Relaxed structures: R-3c Zr3O(10-11) on C2/c Cu6Sn5(001)

4 cells of Zr3O(10-11) on 3 of Cu6Sn5(001), with [1-210] along [100]; the film is strained by −0.1% and −3.0% in the plane and +1.9% along its normal. The learned potential PET-MAD placed the film on the substrate, for up to three pairs of terminations. DFT then relaxed up to 6 Å on each side of the interface, with the rest of the substrate held and the rest of the film rigid, and the same atoms of each slab alone.

The interface (54 Cu, 20 O, 45 Sn and 60 Zr atoms), relaxed in r2SCAN+rVV10:
179
Lattice="9.1285 6.0363 0 -10.5517 6.0363 0 0 0 38.4" pbc="T T F"
Sn -4.973 3.799 6.549
Sn 1.587 3.799 6.549
Sn -2.404 9.835 6.549
Sn -1.757 4.57 6.918
Sn 4.803 4.57 6.918
Sn 0.812 10.607 6.918
Cu 1.847 1.244 7.007
Cu -2.145 7.28 7.007
Cu 4.415 7.28 7.007
Cu -4.096 5.966 7.808
Cu 2.464 5.966 7.808
Cu 9.024 5.966 7.808
Sn -2.298 1.528 7.928
Sn -6.29 7.565 7.928
Sn 0.27 7.565 7.928
Cu -6.163 4.874 8.739
Cu 0.397 4.874 8.739
Cu 6.957 4.874 8.739
Sn 0.672 2.216 9.152
Cu -8.369 6.075 9.194
Cu -1.809 6.075 9.194
Cu 4.751 6.075 9.194
Sn -3.319 8.252 9.152
Sn 3.241 8.252 9.152
Cu -1.57 3.558 9.595
Cu 4.99 3.558 9.595
Cu 0.998 9.594 9.595
Sn -3.92 4.69 10.166
Sn 2.64 4.69 10.166
Sn -1.352 10.727 10.166
Cu -3.434 2.066 10.473
Cu 3.126 2.066 10.473
Cu -0.865 8.103 10.473
Sn -6.945 5.513 11.287
Sn -0.385 5.513 11.287
Sn 6.175 5.513 11.287
Cu 1.225 0.81 11.537
Cu -2.767 6.846 11.537
Cu 3.793 6.846 11.537
Sn -1.146 2.176 11.824
Sn -5.138 8.213 11.824
Sn 1.422 8.213 11.824
Cu -4.651 5.568 12.593
Cu 1.909 5.568 12.593
Cu -2.083 11.604 12.593
Sn -4.178 2.922 12.92
Sn 2.382 2.922 12.92
Sn -1.61 8.958 12.92
Cu -6.555 4.127 13.51
Cu 0.005 4.127 13.51
Cu -3.986 10.164 13.51
Cu 0.27 1.588 13.966
Sn -8.841 5.446 13.966
Sn -2.281 5.446 13.966
Sn 4.279 5.446 13.966
Cu -3.721 7.624 13.966
Cu 2.839 7.624 13.966
Cu -1.963 2.826 14.421
Cu -5.954 8.862 14.421
Cu 0.606 8.862 14.421
Sn -5.792 6.229 14.975
Sn 0.775 6.217 14.95
Sn 7.374 6.204 15.1
Cu 5.08 7.63 15.323
Cu -8.031 7.664 15.34
Cu -1.491 7.701 15.295
Sn 2.822 9.17 16.045
Sn 0.285 3.051 16.113
Sn -3.713 9.232 16.118
Cu -3.418 6.405 16.307
Cu -9.938 6.434 16.415
Cu 3.141 6.458 16.394
Sn -3.074 3.619 16.647
Sn -0.604 9.836 16.56
Sn 3.483 3.767 16.719
Cu 1.239 5.131 17.348
Cu -5.342 5.205 17.347
Sn -1.055 6.516 17.62
Cu 7.815 5.554 17.755
Sn -7.669 6.669 17.882
Sn 5.384 6.663 17.87
Cu -0.746 3.902 18.31
Cu 1.711 10.021 18.27
Cu 5.99 4.057 18.515
Sn 1.81 7.294 18.65
Cu -2.994 5.117 18.687
Sn -4.391 7.387 18.681
Cu -0.486 11.227 18.831
Cu -0.37 8.747 18.933
Cu -6.585 8.643 19.039
Cu -2.898 2.641 19.291
Sn -0.329 1.581 19.485
Sn -5.28 4.263 19.829
Sn 3.803 4.964 19.923
Sn -2.348 9.834 20.121
Cu -0.828 6.757 20.226
Cu 3.782 7.608 20.301
Cu -6.795 6.656 20.54
Cu -1.484 4.271 20.577
Zr 6.468 6.212 20.911
Zr 2.042 2.924 21.032
Zr 1.364 9.219 21.051
Zr -3.291 6.199 21.177
Zr -4.78 8.942 21.341
Zr -9.174 5.921 21.494
Zr 1.271 5.941 21.541
Zr -3.533 3.033 21.953
O 0.458 3.946 22.22
O -0.354 9.951 22.291
O -4.963 6.997 22.363
O 4.947 6.993 22.395
Zr -0.52 1.969 22.636
Zr -1.095 7.97 22.693
Zr -5.8 4.993 22.755
Zr 4.135 4.981 22.807
Zr -1.31 4.96 23.309
Zr -2.287 10.869 23.294
Zr -6.783 7.89 23.393
Zr 3.114 7.924 23.382
Zr 1.539 3.939 24.113
Zr -3.715 6.989 24.129
Zr 0.788 10.013 24.127
Zr 6.113 6.926 24.189
O -0.847 0.806 24.533
O -6.16 3.846 24.626
O 3.705 3.804 24.62
O -1.523 6.858 24.58
Zr -9.238 6.769 25.038
Zr -3.972 3.791 25.074
Zr 0.647 6.781 25.074
Zr -4.667 9.792 25.092
Zr -1.02 2.789 25.761
Zr -6.293 5.8 25.817
Zr 3.551 5.781 25.829
Zr -1.703 8.81 25.787
Zr 3.319 2.697 26.511
Zr -1.936 5.719 26.478
Zr 7.908 5.712 26.474
Zr 2.614 8.74 26.504
O -2.737 3.69 26.988
O -8.012 6.708 26.988
O 1.828 6.708 26.988
O -3.448 9.727 26.988
Zr 1.051 4.655 27.435
Zr -4.224 7.674 27.435
Zr 5.616 7.674 27.435
Zr 0.34 10.692 27.435
Zr 0.822 1.575 28.176
Zr -4.454 4.593 28.176
Zr 5.386 4.593 28.176
Zr 0.111 7.612 28.176
Zr -1.522 3.606 28.898
Zr -6.798 6.624 28.898
Zr 3.042 6.624 28.898
Zr -2.233 9.642 28.898
O 0.63 3.519 29.351
O -4.646 6.537 29.351
O 5.194 6.537 29.351
O -0.081 9.555 29.351
Zr 2.785 3.49 29.807
Zr -2.49 6.508 29.807
Zr 7.35 6.508 29.807
Zr 2.074 9.526 29.807
Zr -4.116 2.461 30.498
Zr -9.392 5.479 30.498
Zr 0.449 5.479 30.498
Zr -4.827 8.497 30.498
Zr 0.152 2.325 31.218
Zr -5.123 5.343 31.218
Zr 4.716 5.343 31.218
Zr -0.559 8.361 31.218
O -0.453 0.342 31.659
O -5.729 3.36 31.659
O 4.111 3.36 31.659
O -1.164 6.378 31.659
Zr -2.038 4.522 31.914
Zr -7.313 7.541 31.914
Zr 2.527 7.54 31.914
Zr -2.749 10.559 31.914

The strained slab of R-3c Zr3O(10-11) alone (20 O and 60 Zr atoms), relaxed in r2SCAN+rVV10:
80
Lattice="9.1285 6.0363 0 -10.5517 6.0363 0 0 0 24" pbc="T T F"
Zr 2.111 3.14 6.668
Zr -3.164 6.158 6.668
Zr 6.675 6.158 6.668
Zr 1.4 9.176 6.668
Zr -3.659 3.033 7.302
Zr -8.935 6.051 7.302
Zr 0.905 6.051 7.302
Zr -4.371 9.069 7.302
O 0.323 3.921 7.615
O -4.952 6.939 7.615
O 4.888 6.939 7.615
O -0.388 9.957 7.615
Zr -0.554 1.961 8.098
Zr -5.83 4.979 8.098
Zr 4.01 4.979 8.098
Zr -1.266 7.997 8.098
Zr -1.414 4.91 8.82
Zr -6.69 7.928 8.82
Zr 3.15 7.928 8.82
Zr -2.126 10.946 8.82
Zr 1.509 3.933 9.554
Zr -3.767 6.952 9.554
Zr 6.074 6.952 9.554
Zr 0.798 9.97 9.554
O -0.887 0.819 10.035
O -6.163 3.837 10.035
O 3.677 3.837 10.035
O -1.598 6.855 10.035
Zr -3.989 3.763 10.483
Zr -9.264 6.781 10.483
Zr 0.575 6.781 10.483
Zr -4.7 9.8 10.483
Zr -1.054 2.78 11.211
Zr -6.33 5.798 11.211
Zr 3.51 5.798 11.211
Zr -1.766 8.816 11.211
Zr 3.294 2.704 11.925
Zr -1.982 5.723 11.925
Zr 7.858 5.723 11.925
Zr 2.582 8.741 11.925
O -2.775 3.687 12.407
O -8.051 6.705 12.407
O 1.789 6.705 12.407
O -3.487 9.723 12.407
Zr 1.013 4.652 12.854
Zr -4.263 7.67 12.854
Zr 5.577 7.67 12.854
Zr 0.301 10.688 12.854
Zr 0.784 1.572 13.595
Zr -4.492 4.59 13.595
Zr 5.348 4.59 13.595
Zr 0.072 7.608 13.595
Zr -1.56 3.602 14.317
Zr -6.836 6.621 14.317
Zr 3.004 6.621 14.317
Zr -2.272 9.639 14.317
O 0.592 3.515 14.77
O -4.684 6.534 14.77
O 5.156 6.533 14.77
O -0.12 9.552 14.77
Zr 2.747 3.486 15.226
Zr -2.529 6.505 15.226
Zr 7.311 6.504 15.226
Zr 2.035 9.523 15.226
Zr -4.154 2.457 15.917
Zr -9.43 5.475 15.917
Zr 0.41 5.475 15.917
Zr -4.866 8.493 15.917
Zr 0.114 2.321 16.637
Zr -5.162 5.34 16.637
Zr 4.678 5.339 16.637
Zr -0.598 8.358 16.637
O -0.491 0.338 17.078
O -5.767 3.356 17.078
O 4.073 3.356 17.078
O -1.203 6.375 17.078
Zr -2.076 4.519 17.333
Zr -7.352 7.537 17.333
Zr 2.488 7.537 17.333
Zr -2.788 10.555 17.333

The interface (54 Cu, 20 O, 45 Sn and 60 Zr atoms), relaxed in r2SCAN+rVV10:
179
Lattice="9.1285 6.0363 0 -10.5517 6.0363 0 0 0 38.4" pbc="T T F"
Sn -2.163 1.266 6.552
Sn -6.155 7.302 6.552
Sn 0.405 7.302 6.552
Cu -6.232 4.803 7.178
Cu 0.328 4.803 7.178
Cu 6.888 4.803 7.178
Sn 0.758 2.23 7.398
Sn -3.234 8.266 7.398
Sn 3.326 8.266 7.398
Cu -8.357 6.105 7.503
Cu -1.796 6.104 7.503
Cu 4.763 6.104 7.503
Cu -1.623 3.542 7.863
Cu 4.937 3.542 7.863
Cu 0.946 9.578 7.863
Sn -3.926 4.811 8.282
Sn 2.634 4.811 8.282
Sn -1.358 10.848 8.282
Cu -3.457 2.123 8.827
Cu 3.103 2.123 8.827
Cu -0.889 8.159 8.827
Sn -6.994 5.542 9.635
Sn -0.434 5.542 9.635
Sn 6.126 5.542 9.635
Cu 1.204 0.843 9.856
Cu -2.787 6.88 9.856
Cu 3.773 6.88 9.856
Sn -1.115 2.159 10.068
Sn -5.107 8.196 10.068
Sn 1.453 8.196 10.068
Cu -4.653 5.558 10.854
Cu 1.907 5.558 10.854
Cu -2.085 11.595 10.854
Sn -4.183 2.969 11.204
Sn 2.377 2.969 11.204
Sn -1.614 9.005 11.204
Cu -6.555 4.127 11.794
Cu 0.005 4.127 11.794
Cu -3.986 10.164 11.794
Cu 0.27 1.588 12.249
Sn -8.841 5.446 12.249
Sn -2.281 5.446 12.249
Sn 4.279 5.446 12.249
Cu -3.721 7.624 12.249
Cu 2.839 7.624 12.249
Cu -1.963 2.826 12.704
Cu -5.954 8.862 12.704
Cu 0.606 8.862 12.704
Sn -5.775 6.204 13.294
Sn 0.785 6.204 13.294
Sn 7.345 6.204 13.294
Cu -8.025 7.674 13.621
Cu -1.465 7.674 13.621
Cu 5.095 7.674 13.621
Sn 0.283 3.122 14.39
Sn -3.708 9.158 14.39
Sn 2.852 9.158 14.39
Cu 0.612 0.405 14.677
Cu -3.379 6.441 14.677
Cu 3.181 6.441 14.677
Sn 3.444 3.725 14.919
Sn -0.542 9.797 14.882
Sn -3.045 3.738 15.039
Cu 7.784 5.256 15.73
Cu -5.239 5.197 15.807
Cu 1.222 5.213 15.777
Sn -7.569 6.672 16.049
Sn -1.054 6.641 16.074
Sn 5.607 6.77 16.07
Cu 5.64 4.011 16.501
Cu 1.789 10.093 16.57
Cu -0.856 4.012 16.666
Cu 3.48 5.277 17.012
Sn 2.156 7.491 16.99
Cu -0.488 11.315 17.046
Sn -0.494 1.442 17.116
Sn -4.487 7.411 17.179
Cu -2.953 5.26 17.311
Cu -0.322 8.788 17.304
Cu 3.642 2.673 17.484
Cu -2.693 2.758 17.893
Sn -2.778 9.969 18.085
Sn 1.219 4.102 18.349
Sn -5.073 4.075 18.375
Cu 4.487 7.376 18.421
Cu 1.702 1.434 18.633
Cu -2.232 7.478 18.715
Sn 4.876 4.513 18.999
Sn 1.079 10.423 19.031
Cu -1.503 11.923 19.308
Sn 0.329 7.462 19.368
Cu 2.746 6.081 19.521
Sn -1.641 4.724 19.658
Sn 6.701 6.681 19.769
Sn -6.494 7.236 19.768
Cu -3.956 6.139 19.862
Cu 2.786 8.458 20.081
Cu -1.274 9.595 20.237
Cu 2.309 3.097 20.512
Zr -3.797 2.836 20.957
Zr -4.23 8.762 20.982
Zr 0.861 5.401 21.272
Zr -8.854 5.824 21.284
Zr -0.369 2.028 21.358
Zr -5.959 4.849 21.538
Zr 4.079 4.801 21.782
Zr -1.41 7.453 21.761
O 6.228 4.574 22.242
O -3.852 4.514 22.34
O 0.756 7.421 22.406
O 1.517 1.56 22.452
Zr -1.651 4.396 22.747
Zr 2.953 7.464 22.667
Zr -6.839 7.652 22.742
Zr -2.219 10.515 22.688
Zr -3.989 6.483 23.326
Zr 6.002 6.641 23.291
Zr 0.61 9.444 23.338
Zr 1.31 3.479 23.475
Zr -4.289 3.411 24.12
Zr -4.838 9.485 24.113
Zr -9.505 6.428 24.204
Zr 0.376 6.372 24.236
O -0.446 4.343 24.637
O -5.652 7.437 24.588
O 4.177 7.39 24.562
O -1.098 10.389 24.601
Zr -6.506 5.378 25.037
Zr 3.417 5.353 25.025
Zr -1.224 2.331 25.102
Zr -1.905 8.374 25.073
Zr 3.178 2.278 25.823
Zr -2.165 5.288 25.805
Zr 7.698 5.268 25.797
Zr 2.429 8.304 25.792
Zr 0.787 4.264 26.541
Zr -4.485 7.3 26.48
Zr 5.354 7.295 26.474
Zr 0.082 10.299 26.494
O -1.601 1.195 26.989
O -6.876 4.213 26.989
O 2.964 4.213 26.989
O -2.312 7.231 26.989
Zr 0.593 1.106 27.436
Zr -4.683 4.124 27.436
Zr 5.157 4.124 27.436
Zr -0.119 7.142 27.436
Zr -1.759 3.129 28.178
Zr -7.035 6.147 28.178
Zr 2.805 6.147 28.178
Zr -2.471 9.165 28.178
Zr 2.566 3.063 28.899
Zr -2.71 6.081 28.899
Zr 7.13 6.081 28.899
Zr 1.854 9.099 28.899
O -3.473 4.066 29.352
O -8.748 7.085 29.352
O 1.092 7.085 29.352
O -4.184 10.103 29.352
Zr 0.275 5.09 29.808
Zr -5.001 8.108 29.808
Zr 4.839 8.108 29.808
Zr -0.437 11.126 29.808
Zr 0.071 1.983 30.5
Zr -5.205 5.001 30.5
Zr 4.635 5.001 30.5
Zr -0.641 8.019 30.5
Zr -2.187 4.039 31.22
Zr -7.462 7.057 31.22
Zr 2.377 7.057 31.22
Zr -2.898 10.075 31.22
O -0.125 3.819 31.66
O -5.401 6.837 31.66
O 4.439 6.837 31.66
O -0.837 9.855 31.66
Zr 1.924 3.896 31.916
Zr -3.351 6.914 31.916
Zr 6.489 6.914 31.916
Zr 1.213 9.932 31.916

The interface (54 Cu, 20 O, 45 Sn and 60 Zr atoms), relaxed in r2SCAN+rVV10:
179
Lattice="9.1285 6.0363 0 -10.5517 6.0363 0 0 0 38.4" pbc="T T F"
Cu -0.145 0.147 6.624
Sn -2.39 1.441 6.566
Cu -4.137 6.183 6.624
Cu 2.423 6.183 6.624
Sn -6.382 7.477 6.566
Sn 0.178 7.477 6.566
Cu -6.157 4.924 7.33
Cu 0.403 4.924 7.33
Cu 6.963 4.924 7.33
Sn 0.806 2.334 7.589
Sn -3.185 8.371 7.589
Sn 3.375 8.371 7.589
Cu -8.387 6.09 7.652
Cu -1.827 6.09 7.652
Cu 4.733 6.09 7.652
Cu -1.545 3.541 8.039
Cu 5.015 3.541 8.039
Cu 1.023 9.578 8.039
Sn -3.863 4.676 8.669
Sn 2.697 4.676 8.669
Sn -1.294 10.713 8.669
Cu -3.417 2.069 9.025
Cu -7.409 8.105 9.025
Cu -0.849 8.105 9.025
Sn -6.997 5.519 9.796
Sn -0.437 5.519 9.796
Sn 6.123 5.519 9.796
Cu 1.203 0.836 10.045
Cu -2.789 6.873 10.045
Cu 3.772 6.873 10.045
Sn -1.097 2.166 10.277
Sn -5.088 8.202 10.277
Sn 1.472 8.202 10.277
Cu -4.663 5.558 11.085
Cu 1.897 5.558 11.085
Cu -2.095 11.594 11.085
Sn -4.178 2.922 11.414
Sn 2.382 2.922 11.414
Sn -1.61 8.958 11.414
Cu -6.555 4.127 12.003
Cu 0.005 4.127 12.003
Cu -3.986 10.164 12.003
Cu 0.27 1.588 12.459
Sn -8.841 5.446 12.459
Sn -2.281 5.446 12.459
Sn 4.279 5.446 12.459
Cu -3.721 7.624 12.459
Cu 2.839 7.624 12.459
Cu -1.963 2.826 12.914
Cu -5.954 8.862 12.914
Cu 0.606 8.862 12.914
Sn -5.775 6.204 13.504
Sn 0.785 6.204 13.504
Sn 7.345 6.204 13.504
Cu -8.025 7.674 13.831
Cu -1.465 7.674 13.831
Cu 5.095 7.674 13.831
Sn 0.283 3.122 14.6
Sn -3.708 9.158 14.6
Sn 2.852 9.158 14.6
Cu 3.144 6.448 14.817
Cu 0.59 0.394 14.863
Cu -3.38 6.44 14.877
Sn 3.473 3.727 15.073
Sn -3.063 3.724 15.197
Sn -0.477 9.79 15.191
Cu -5.301 5.232 15.95
Cu 1.227 5.175 15.981
Cu 7.826 5.176 16.008
Sn -7.626 6.696 16.276
Sn -0.955 6.698 16.255
Sn 5.623 6.747 16.257
Cu 5.739 3.874 16.746
Cu -0.884 3.98 16.787
Cu 1.742 10.138 16.885
Cu 3.511 5.361 17.044
Sn 2.021 7.525 17.19
Cu -2.974 5.328 17.256
Sn -0.593 1.406 17.384
Cu -0.508 11.348 17.374
Cu 3.488 2.808 17.586
Sn -4.681 7.298 17.621
Cu -0.162 8.887 17.863
Cu -2.717 2.9 18.136
Sn -5.173 4.071 18.384
Sn -2.668 9.779 18.429
Sn 1.156 3.987 18.546
Cu -1.671 7.198 18.687
Cu 4.438 7.472 18.656
Cu 1.633 1.375 18.879
Sn 4.886 4.603 19.028
Cu 2.574 5.966 19.243
Sn -8.03 4.867 19.533
Sn 6.739 6.847 19.891
Cu -1.482 11.673 19.865
Sn -2.253 5.125 19.976
Cu -3.592 7.801 20.058
Sn -6.659 8.239 20.153
Sn 2.255 8.15 20.607
Zr -0.855 8.911 20.834
Zr -0.349 2.777 20.917
Zr -5.275 5.824 20.896
Zr 0.468 5.969 20.896
Zr -3.908 3.076 21.03
Zr 4.205 6.082 21.38
Zr -4.018 10.058 21.491
Zr -8.639 6.866 21.703
O -0.919 7.09 22.154
O -0.186 1 22.335
O -5.388 4.127 22.263
O 4.424 4.125 22.378
Zr 2.181 4.005 22.593
Zr -2.993 7.273 22.669
Zr 1.572 10.267 22.657
Zr 6.781 7.136 22.811
Zr -0.871 4.912 23.343
Zr -5.949 8.11 23.266
Zr -1.423 11.033 23.26
Zr 3.796 8.141 23.505
Zr -0.299 8.137 23.949
Zr -4.896 5.211 24.038
Zr 0.278 2.111 24.122
Zr 4.825 5.171 24.219
O 0.988 4.183 24.489
O -4.193 7.262 24.533
O 0.347 10.222 24.52
O 5.576 7.24 24.64
Zr -7.999 6.223 25.037
Zr 1.838 6.188 25.02
Zr -3.422 9.28 25.04
Zr -2.738 3.216 25.097
Zr 2.75 3.268 25.741
Zr -2.443 6.336 25.751
Zr 7.359 6.315 25.809
Zr 2.085 9.32 25.758
Zr -5.414 7.318 26.431
Zr -0.85 10.298 26.419
Zr -0.147 4.273 26.451
Zr 4.416 7.312 26.536
O -2.319 4.354 26.96
O -7.595 7.372 26.96
O 2.245 7.372 26.96
O -3.031 10.39 26.96
Zr 0.764 1.425 27.407
Zr -4.512 4.444 27.407
Zr 5.328 4.443 27.407
Zr 0.052 7.462 27.407
Zr -2.16 2.42 28.148
Zr -7.436 5.439 28.148
Zr 2.404 5.438 28.148
Zr -2.872 8.457 28.148
Zr 3.355 2.487 28.87
Zr -1.921 5.505 28.87
Zr 7.919 5.505 28.87
Zr 2.643 8.523 28.87
O -0.447 1.483 29.323
O -5.723 4.501 29.323
O 4.117 4.501 29.323
O -1.159 7.519 29.323
Zr 0.37 3.477 29.779
Zr -4.906 6.496 29.779
Zr 4.934 6.496 29.779
Zr -0.342 9.514 29.779
Zr -3.991 3.567 30.47
Zr -9.266 6.585 30.47
Zr 0.574 6.585 30.47
Zr -4.702 9.603 30.47
Zr -1.733 1.51 31.19
Zr -7.009 4.529 31.19
Zr 2.831 4.529 31.19
Zr -2.445 7.547 31.19
O 0.77 4.748 31.63
O -4.506 7.766 31.63
O 5.334 7.766 31.63
O 0.058 10.785 31.63
Zr -1.28 4.671 31.886
Zr -6.556 7.69 31.886
Zr 3.284 7.69 31.886
Zr -1.991 10.708 31.886
